Relaxed structures: Fm-3m CdO(100) on Pbam Ca2SnO4(101)

6 cells of CdO(100) on 1 of Ca2SnO4(101), with [011] along [10-1]; the film is strained by −0.6% and −3.0% in the plane and +2.2% along its normal. The learned potential PET-MAD placed the film on the substrate, for up to three pairs of terminations. DFT then relaxed up to 6 Å on each side of the interface, with the rest of the substrate held and the rest of the film rigid, and the same atoms of each slab alone.

The interface (26 Ca, 60 Cd, 112 O and 13 Sn atoms), relaxed in r2SCAN+rVV10:
211
Lattice="6.612 0 0 0 9.6804 0 0 0 56" pbc="T T F"
O 5.605 3.101 7.374
O 1.818 4.417 7.373
Ca 2.651 6.386 7.596
Ca 3.397 2.906 7.826
Sn 6.514 4.737 7.927
O 0.427 6.706 8.034
O 4.245 0.355 8.537
O 4.538 5.499 8.526
O 1.658 1.763 8.816
Ca 5.302 7.932 8.936
Ca 6 1.692 9.174
Sn 2.438 0.045 9.387
O 2.933 7.764 9.441
O 0.106 4.415 9.964
O 0.433 9.137 9.963
O 4.084 3.009 10.131
Ca 1.092 6.633 10.398
Sn 4.742 4.872 10.565
Ca 1.826 3.113 10.759
O 5.438 6.75 10.97
O 2.655 0.42 11.389
O 2.827 5.352 11.361
O 0.004 1.847 11.568
Ca 3.619 7.895 11.821
Sn 0.641 9.668 12.019
Ca 4.364 1.798 12.158
O 1.336 7.797 12.401
O 5.097 4.365 12.635
O 5.326 9.205 12.766
O 2.471 2.97 13.022
Ca 6.111 6.599 13.212
Sn 3.155 4.84 13.411
Ca 0.199 3.082 13.61
O 3.838 6.711 13.799
O 0.983 0.475 14.056
O 1.212 5.316 14.186
O 4.97 1.871 14.443
Ca 1.997 7.922 14.632
Sn 5.653 0 14.831
Ca 2.697 1.759 15.03
O 6.336 7.81 15.22
O 3.482 4.365 15.476
O 3.711 9.205 15.607
O 0.856 2.97 15.863
Ca 4.495 6.599 16.053
Sn 1.54 4.84 16.252
Ca 5.196 3.082 16.451
O 2.223 6.711 16.64
O 5.98 0.475 16.897
O 6.209 5.316 17.027
O 3.355 1.871 17.284
Ca 0.382 7.922 17.473
Sn 4.038 0 17.672
Ca 1.082 1.759 17.871
O 4.721 7.81 18.061
O 1.867 4.365 18.317
O 2.096 9.205 18.448
O 5.853 2.97 18.704
Ca 2.88 6.599 18.893
Sn 6.536 4.84 19.093
Ca 3.58 3.082 19.291
O 0.608 6.711 19.481
O 4.365 0.475 19.738
O 4.609 5.322 19.86
O 1.727 1.875 20.1
Ca 5.35 7.884 20.331
Sn 2.436 0.013 20.487
Ca 6.054 1.783 20.687
O 3.087 7.833 20.943
O 0.254 4.341 21.155
O 0.423 9.248 21.188
O 4.234 2.936 21.514
Ca 1.274 6.565 21.769
Sn 4.936 4.813 21.917
Ca 1.979 3.05 22.104
O 5.64 6.676 22.361
O 2.667 0.581 22.516
O 3.013 5.288 22.578
O 0.08 1.919 23.026
Sn 0.683 0.037 23.167
Ca 3.737 7.92 23.285
Ca 4.353 1.725 23.608
O 1.526 8.055 23.755
O 5.083 4.073 23.92
O 5.479 9.286 24.131
O 2.534 2.924 24.431
Sn 3.273 4.809 24.638
Ca 6.398 6.984 24.63
Ca 0.34 3.434 24.854
O 1.369 5.438 24.922
O 4.241 6.505 25.046
Cd 5.004 9.234 26.709
O 3.395 4.377 26.836
O 0.172 1.236 26.863
O 6.589 7.656 26.979
Cd 1.687 9.275 27.04
O 3.496 1.148 27.078
O 0.007 4.25 27.113
Cd 1.685 6.078 27.054
Cd 1.875 2.729 27.152
Cd 5.024 2.739 27.209
Cd 4.905 6.077 27.155
O 3.244 7.775 27.296
Cd 0.049 1.184 29.432
Cd 0.062 4.401 29.442
O 1.689 6.007 29.412
Cd 0.037 7.656 29.414
Cd 3.387 1.115 29.464
O 1.754 2.786 29.455
O 4.992 2.802 29.497
Cd 3.349 4.426 29.499
O 4.998 6.003 29.452
Cd 3.352 7.688 29.499
O 1.655 9.287 29.475
O 5.062 9.265 29.492
O 0.052 1.186 31.842
O 3.358 1.186 31.842
Cd 1.705 2.799 31.842
Cd 5.011 2.799 31.842
O 0.052 4.413 31.842
O 3.358 4.413 31.842
Cd 1.705 6.026 31.842
Cd 5.011 6.026 31.842
O 0.052 7.639 31.842
O 3.358 7.639 31.842
Cd 1.705 9.253 31.842
Cd 5.011 9.253 31.842
Cd 0.052 1.186 34.245
Cd 3.358 1.186 34.245
O 1.705 2.799 34.245
O 5.011 2.799 34.245
Cd 0.052 4.413 34.245
Cd 3.358 4.413 34.245
O 1.705 6.026 34.245
O 5.011 6.026 34.245
Cd 0.052 7.639 34.245
Cd 3.358 7.639 34.245
O 1.705 9.253 34.245
O 5.011 9.253 34.245
O 0.052 1.186 36.649
O 3.358 1.186 36.649
Cd 1.705 2.799 36.649
Cd 5.011 2.799 36.649
O 0.052 4.413 36.649
O 3.358 4.413 36.649
Cd 1.705 6.026 36.649
Cd 5.011 6.026 36.649
O 0.052 7.639 36.649
O 3.358 7.639 36.649
Cd 1.705 9.253 36.649
Cd 5.011 9.253 36.649
Cd 0.052 1.186 39.053
Cd 3.358 1.186 39.053
O 1.705 2.799 39.053
O 5.011 2.799 39.053
Cd 0.052 4.413 39.053
Cd 3.358 4.413 39.053
O 1.705 6.026 39.053
O 5.011 6.026 39.053
Cd 0.052 7.639 39.053
Cd 3.358 7.639 39.053
O 1.705 9.253 39.053
O 5.011 9.253 39.053
O 0.052 1.186 41.457
O 3.358 1.186 41.457
Cd 1.705 2.799 41.457
Cd 5.011 2.799 41.457
O 0.052 4.413 41.457
O 3.358 4.413 41.457
Cd 1.705 6.026 41.457
Cd 5.011 6.026 41.457
O 0.052 7.639 41.457
O 3.358 7.639 41.457
Cd 1.705 9.253 41.457
Cd 5.011 9.253 41.457
Cd 0.052 1.186 43.861
Cd 3.358 1.186 43.861
O 1.705 2.799 43.861
O 5.011 2.799 43.861
Cd 0.052 4.413 43.861
Cd 3.358 4.413 43.861
O 1.705 6.026 43.861
O 5.011 6.026 43.861
Cd 0.052 7.639 43.861
Cd 3.358 7.639 43.861
O 1.705 9.253 43.861
O 5.011 9.253 43.861
O 0.052 1.186 46.232
O 3.358 1.186 46.232
Cd 1.704 2.798 46.24
Cd 5.01 2.798 46.24
O 0.052 4.413 46.232
O 3.358 4.413 46.232
Cd 1.704 6.025 46.24
Cd 5.01 6.025 46.24
O 0.052 7.639 46.232
O 3.358 7.639 46.232
Cd 1.704 9.252 46.24
Cd 5.01 9.252 46.24
Cd 0.052 1.184 48.605
Cd 3.358 1.184 48.605
O 1.703 2.798 48.605
O 5.009 2.798 48.605
Cd 0.052 4.411 48.605
Cd 3.358 4.411 48.605
O 1.703 6.025 48.605
O 5.009 6.025 48.605
Cd 0.052 7.638 48.605
Cd 3.358 7.638 48.605
O 1.703 9.252 48.605
O 5.009 9.252 48.605

The strained slab of Fm-3m CdO(100) alone (60 Cd and 60 O atoms), relaxed in r2SCAN+rVV10:
120
Lattice="6.612 0 0 0 9.6804 0 0 0 34.56" pbc="T T F"
O 0.04 1.189 6.514
O 3.346 1.189 6.514
Cd 1.693 2.802 6.527
Cd 4.999 2.802 6.527
O 0.04 4.416 6.514
O 3.346 4.416 6.514
Cd 1.693 6.029 6.527
Cd 4.999 6.029 6.527
O 0.04 7.642 6.514
O 3.346 7.642 6.514
Cd 1.693 9.256 6.527
Cd 4.999 9.256 6.527
Cd 0.04 1.189 8.892
Cd 3.346 1.189 8.892
O 1.693 2.803 8.891
O 4.999 2.803 8.891
Cd 0.04 4.416 8.892
Cd 3.346 4.416 8.892
O 1.693 6.029 8.891
O 4.999 6.029 8.891
Cd 0.04 7.643 8.892
Cd 3.346 7.643 8.892
O 1.693 9.256 8.891
O 4.999 9.256 8.891
O 0.04 1.19 11.27
O 3.346 1.19 11.27
Cd 1.693 2.803 11.27
Cd 4.999 2.803 11.27
O 0.04 4.417 11.27
O 3.346 4.417 11.27
Cd 1.693 6.03 11.27
Cd 4.999 6.03 11.27
O 0.04 7.643 11.27
O 3.346 7.643 11.27
Cd 1.693 9.257 11.27
Cd 4.999 9.257 11.27
Cd 0.04 1.19 13.674
Cd 3.346 1.19 13.674
O 1.693 2.803 13.674
O 4.999 2.803 13.674
Cd 0.04 4.417 13.674
Cd 3.346 4.417 13.674
O 1.693 6.03 13.674
O 4.999 6.03 13.674
Cd 0.04 7.643 13.674
Cd 3.346 7.643 13.674
O 1.693 9.257 13.674
O 4.999 9.257 13.674
O 0.04 1.19 16.077
O 3.346 1.19 16.077
Cd 1.693 2.803 16.077
Cd 4.999 2.803 16.077
O 0.04 4.417 16.077
O 3.346 4.417 16.077
Cd 1.693 6.03 16.077
Cd 4.999 6.03 16.077
O 0.04 7.643 16.077
O 3.346 7.643 16.077
Cd 1.693 9.257 16.077
Cd 4.999 9.257 16.077
Cd 0.04 1.19 18.481
Cd 3.346 1.19 18.481
O 1.693 2.803 18.481
O 4.999 2.803 18.481
Cd 0.04 4.417 18.481
Cd 3.346 4.417 18.481
O 1.693 6.03 18.481
O 4.999 6.03 18.481
Cd 0.04 7.643 18.481
Cd 3.346 7.643 18.481
O 1.693 9.257 18.481
O 4.999 9.257 18.481
O 0.04 1.19 20.885
O 3.346 1.19 20.885
Cd 1.693 2.803 20.885
Cd 4.999 2.803 20.885
O 0.04 4.417 20.885
O 3.346 4.417 20.885
Cd 1.693 6.03 20.885
Cd 4.999 6.03 20.885
O 0.04 7.643 20.885
O 3.346 7.643 20.885
Cd 1.693 9.257 20.885
Cd 4.999 9.257 20.885
Cd 0.04 1.19 23.289
Cd 3.346 1.19 23.289
O 1.693 2.803 23.289
O 4.999 2.803 23.289
Cd 0.04 4.417 23.289
Cd 3.346 4.417 23.289
O 1.693 6.03 23.289
O 4.999 6.03 23.289
Cd 0.04 7.643 23.289
Cd 3.346 7.643 23.289
O 1.693 9.257 23.289
O 4.999 9.257 23.289
O 0.041 1.19 25.66
O 3.347 1.19 25.66
Cd 1.693 2.802 25.668
Cd 4.999 2.802 25.668
O 0.041 4.416 25.66
O 3.347 4.416 25.66
Cd 1.693 6.029 25.668
Cd 4.999 6.029 25.668
O 0.041 7.643 25.66
O 3.347 7.643 25.66
Cd 1.693 9.255 25.668
Cd 4.999 9.255 25.668
Cd 0.041 1.188 28.033
Cd 3.347 1.188 28.033
O 1.692 2.802 28.033
O 4.998 2.802 28.033
Cd 0.041 4.415 28.033
Cd 3.347 4.415 28.033
O 1.692 6.029 28.033
O 4.998 6.029 28.033
Cd 0.041 7.641 28.033
Cd 3.347 7.641 28.033
O 1.692 9.255 28.033
O 4.998 9.255 28.033
